Relaxed structures from a DFT study of the aqueous equilibrium [Cu(H2O)4]⁺ + HS⁻ ⇌ [Cu(HS)(H2O)] + 3 H2O; ligand, in any protonation state: sulfide

They can include metastable forms and fragments. Learned potentials proposed many of the starting structures.

A dissolved species (1 Cu, 3 H, 1 O and 1 S atoms, singlet), relaxed in B3LYP-D4 in a continuum of water:
6
pbc="F F F"
Cu -0.225 0.419 -0.073
S -0.454 1.983 -1.543
O -0.076 -0.936 1.33
H 0.823 -1.085 1.67
H 0.349 1.436 -2.481
H -0.417 -1.817 1.098

A dissolved species (1 Cu, 5 H, 2 O and 1 S atoms, singlet), relaxed in B3LYP-D4 in a continuum of water:
9
pbc="F F F"
Cu -0.238 0.775 0.058
S 0.36 2.617 -0.944
O 0.867 -1.178 -0.486
O -1.335 -0.394 1.314
H 1.324 2.086 -1.728
H 0.251 -1.885 -0.737
H 1.424 -1.051 -1.27
H -1.844 0.08 1.991
H -0.81 -1.051 1.801

A dissolved species (1 Cu, 5 H, 2 O and 1 S atoms, singlet), relaxed in B3LYP-D4 in a continuum of water:
9
pbc="F F F"
Cu 0.167 -0.657 0.013
S 0.549 -2.446 -1.177
O -1.185 0.936 -0.976
O 0.182 0.594 1.622
H 0.118 1.536 1.396
H -0.844 1.837 -0.856
H -1.234 0.82 -1.938
H 0.954 0.521 2.206
H 1.292 -3.14 -0.29

A dissolved species (1 Cu, 5 H, 2 O and 1 S atoms, singlet), relaxed in B3LYP-D4 in a continuum of water:
9
pbc="F F F"
Cu -0.697 0.324 -0.386
S -0.696 1.864 -1.928
O 1.362 -0.118 0.685
O -1.441 -1.067 0.882
H -0.76 -1.659 1.243
H 1.794 0.736 0.844
H 1.942 -0.56 0.043
H 0.628 2.129 -1.908
H -2.132 -1.649 0.525

A dissolved species with 12 outer waters (1 Cu, 29 H, 14 O and 1 S atoms, singlet), relaxed in B3LYP-D4 in a continuum of water:
45
pbc="F F F"
Cu 1.931 -0.533 0.609
S 3.085 -2.077 -0.426
O 1.846 1.416 -0.856
O 0.753 0.485 1.838
H 0.86 1.47 1.806
H 1.564 2.122 -0.236
H 1.028 1.112 -1.32
H 0.67 0.172 2.779
H 2.725 -3.151 0.307
O -1.599 -0.04 0.468
H -1.784 -0.995 0.632
H -0.809 0.164 1.018
O 0.983 3.082 1.225
H 1.558 3.728 1.662
H 0.099 3.525 1.111
O -2.96 2.241 -0.324
H -2.757 2.255 -1.287
H -2.562 1.399 -0.007
O -1.85 -2.737 0.92
H -2.703 -3.105 1.195
H -1.622 -3.192 0.064
O -2.211 2.076 -3.027
H -1.509 1.421 -2.788
H -1.73 2.861 -3.328
O -1.178 -3.868 -1.439
H -0.49 -3.3 -1.864
H -0.759 -4.736 -1.336
O 0.485 -0.721 4.196
H -0.337 -0.512 4.665
H 0.318 -1.593 3.751
O 0.177 -3.036 2.776
H 0.991 -3.061 2.248
H -0.548 -2.942 2.11
O -0.409 0.317 -1.983
H -0.869 0.125 -1.128
H -0.06 -0.552 -2.288
O -1.444 4.181 0.812
H -1.894 4.439 1.631
H -2.024 3.48 0.407
O 4.241 1.347 -2.174
H 3.366 1.425 -1.725
H 4.25 2.065 -2.823
O 0.682 -2.173 -2.534
H 1.469 -2.18 -1.926
H 1.027 -2.405 -3.41

A dissolved species with 12 outer waters (1 Cu, 27 H, 13 O and 1 S atoms, singlet), relaxed in B3LYP-D4 in a continuum of water:
42
pbc="F F F"
Cu -1.19 0.862 -1.788
S -1.22 2.249 -3.457
O -1.193 -0.36 -0.281
H -0.482 -0.032 0.35
H -0.652 3.29 -2.808
H -0.88 -1.272 -0.595
O -3.237 1.377 0.862
H -2.741 0.621 0.491
H -3.994 0.983 1.321
O 1.963 -1.539 2.156
H 1.451 -0.701 2.023
H 2.349 -1.476 3.043
O 1.929 0.994 -3.032
H 1.013 1.254 -3.261
H 1.893 0.025 -2.859
O 3.537 -0.898 -0.072
H 3.296 0.053 -0.134
H 3.078 -1.205 0.742
O -2.286 -2.058 1.968
H -2.094 -1.42 1.257
H -2.28 -1.527 2.78
O -0.278 -2.678 -1.065
H -0.054 -3.073 -0.187
H 0.581 -2.411 -1.471
O 2.04 -1.676 -2.193
H 2.545 -2.281 -2.757
H 2.635 -1.47 -1.42
O -1.169 2.436 2.404
H -1.357 2.331 3.349
H -1.972 2.096 1.942
O 2.458 1.664 -0.445
H 2.246 1.532 -1.407
H 2.906 2.52 -0.38
O 0.093 -3.503 1.549
H 0.788 -2.864 1.83
H -0.749 -3.066 1.805
O 0.622 0.669 1.343
H 0.067 1.351 1.797
H 1.247 1.146 0.746
O -3.952 2.927 -1.441
H -3.226 2.732 -2.065
H -3.728 2.401 -0.644
